Relaxed structures from a DFT study of the aqueous cleavage of the Si-N bond of Si(NH2)3-NHSi(NH2)3 (a cluster model of silicon nitride) by H3PO4; 3 further explicit waters

They can include metastable forms and fragments. Learned potentials proposed many of the starting structures.

The reactants' complex (22 H, 7 N, 7 O, 1 P and 2 Si atoms, singlet), relaxed in B3LYP-D4 in a continuum of water:
39
pbc="F F F"
N 0.058 -0.553 1.872
Si -0.674 1.118 1.696
N -2.152 0.76 0.91
N -0.994 1.851 3.18
N 0.545 1.984 0.859
Si 1.788 1.61 -0.266
N 2.918 2.871 -0.305
N 2.393 0.042 -0.053
N 0.997 1.631 -1.918
O -1.049 -0.086 -1.606
P -0.663 -1.567 -1.65
O -0.027 -1.989 -2.962
O -2.044 -2.421 -1.551
O 0.183 -1.955 -0.422
O 1.985 -0.364 -3.779
O -3.123 -1.903 0.954
O -0.968 -3.755 1.325
H 1.025 -0.533 2.215
H 0.07 -1.107 0.954
H -2.012 0.536 -0.089
H -2.907 1.437 1.021
H -1.822 1.627 3.727
H -0.261 2.27 3.746
H 0.349 2.99 0.87
H 3.57 2.963 -1.081
H 3.327 3.222 0.559
H 3.383 -0.123 -0.22
H 1.828 -0.784 -0.276
H 0.119 1.026 -1.858
H 1.563 1.166 -2.654
H 0.727 2.564 -2.248
H -0.483 -1.119 2.536
H -2.508 -2.268 -0.69
H 2.809 -0.793 -3.509
H 1.264 -0.985 -3.481
H -2.853 -0.955 1.075
H -4.083 -1.923 1.077
H -0.472 -3.226 0.656
H -1.806 -3.258 1.387

The products' complex (22 H, 7 N, 7 O, 1 P and 2 Si atoms, singlet), relaxed in B3LYP-D4 in a continuum of water:
39
pbc="F F F"
N 0.655 4.017 -0.193
Si 1.233 2.603 -0.915
N 1.608 1.254 0.257
N 2.776 2.922 -1.559
N -0.065 1.92 -1.797
Si -1.542 -0.752 0.759
N -0.765 0.411 1.785
N -2.356 0.733 -0.247
N -0.758 -2.213 1.739
O 0.344 -3.17 -1.729
P 0.437 -1.66 -1.55
O 1.685 -1.245 -0.749
O 0.305 -0.869 -2.839
O -0.844 -1.237 -0.655
O -1.038 -4.583 0.031
O -3.032 -1.43 1.087
O 2.181 -2.019 1.732
H 1.268 4.695 0.253
H -0.318 4.136 0.075
H 1.754 0.308 -0.215
H 2.433 1.446 0.834
H 3.411 2.159 -1.789
H 0.806 1.063 0.902
H 0.074 0.999 -2.241
H -0.363 0.107 2.67
H -1.184 1.332 1.907
H -1.607 1.28 -0.72
H -2.964 0.39 -0.997
H -0.938 -3.107 1.248
H -1.146 -2.303 2.682
H 2.034 -1.744 0.781
H 0.27 -2.137 1.839
H 2.91 3.706 -2.195
H -0.536 -4.062 -0.664
H -3.825 -0.992 0.75
H -2.916 1.384 0.311
H -1.937 -4.668 -0.319
H 2.492 -1.216 2.177
H -0.544 2.542 -2.448

An intermediate (22 H, 7 N, 7 O, 1 P and 2 Si atoms, singlet), relaxed in B3LYP-D4 in a continuum of water:
39
pbc="F F F"
N -0.283 -0.253 -2.31
Si -0.954 -1.58 -1.21
N -2.596 -1.316 -0.893
N -0.815 -2.943 -2.229
N 0.016 -1.624 0.194
Si 0.394 -0.338 1.316
N 1.921 0.508 1.091
N -0.606 -0.055 2.72
N 1.417 -1.737 2.418
O -0.488 0.783 0.305
P -1.081 2.191 -0.017
O -2.211 2.529 0.921
O 0.098 3.242 0.291
O -1.388 2.204 -1.499
O -3.355 0.142 1.769
O 2.048 3.109 -1.541
O 2.43 0.397 -1.59
H -0.723 0.676 -2.097
H 0.741 -0.118 -2.186
H -2.896 -0.79 -0.07
H -3.28 -1.279 -1.644
H -1.301 -3.801 -1.975
H 0.067 -3.157 -2.691
H 0.386 -2.554 0.379
H 1.826 1.523 1.04
H 2.699 0.295 1.712
H -0.328 -0.421 3.627
H -0.925 0.905 2.841
H 2.171 -2.181 1.884
H 0.808 -2.495 2.743
H 1.85 -1.334 3.254
H -0.453 -0.456 -3.3
H 0.829 3.209 -0.392
H -2.518 -0.193 2.162
H -3.076 1.032 1.447
H 1.715 3.412 -2.399
H 2.238 2.145 -1.661
H 2.345 0.327 -0.586
H 3.279 -0.006 -1.825

An intermediate (22 H, 7 N, 7 O, 1 P and 2 Si atoms, singlet), relaxed in B3LYP-D4 in a continuum of water:
39
pbc="F F F"
N -2.235 -0.604 1.271
Si -2.256 -0.065 -0.46
N -3.702 0.679 -0.907
N -2.029 -1.445 -1.39
N -1.022 1.237 -0.452
Si 0.895 0.658 -0.715
N 0.678 0.641 -2.411
N 1.435 2.049 0.189
N 2.729 0.04 -0.89
O 2.12 -1.341 1.954
P 0.99 -1.906 1.101
O -0.256 -2.279 1.906
O 0.463 -0.685 0.166
O 1.438 -3.023 0.166
O 1.452 1.116 2.867
O -1.204 1.652 2.595
O 2.542 -2.578 -2.179
H -3.135 -1.013 1.545
H -2.041 0.195 1.915
H -4.552 0.144 -1.073
H -3.902 1.655 -0.7
H -2.339 -1.467 -2.359
H -1.253 -2.08 -1.223
H -1.265 1.968 -1.13
H -0.187 0.874 -2.885
H 1.393 0.33 -3.062
H 0.824 2.862 0.246
H 2.385 2.376 0.021
H 3.35 0.713 -1.349
H 2.777 -0.842 -1.435
H 1.689 0.171 2.659
H -1.471 -1.328 1.5
H -1.561 2.116 3.366
H 3.132 -0.166 0.031
H -0.264 1.422 2.821
H 1.828 -2.529 -2.831
H -1.059 1.703 0.468
H 1.525 1.538 1.972
H 2.088 -2.788 -1.309
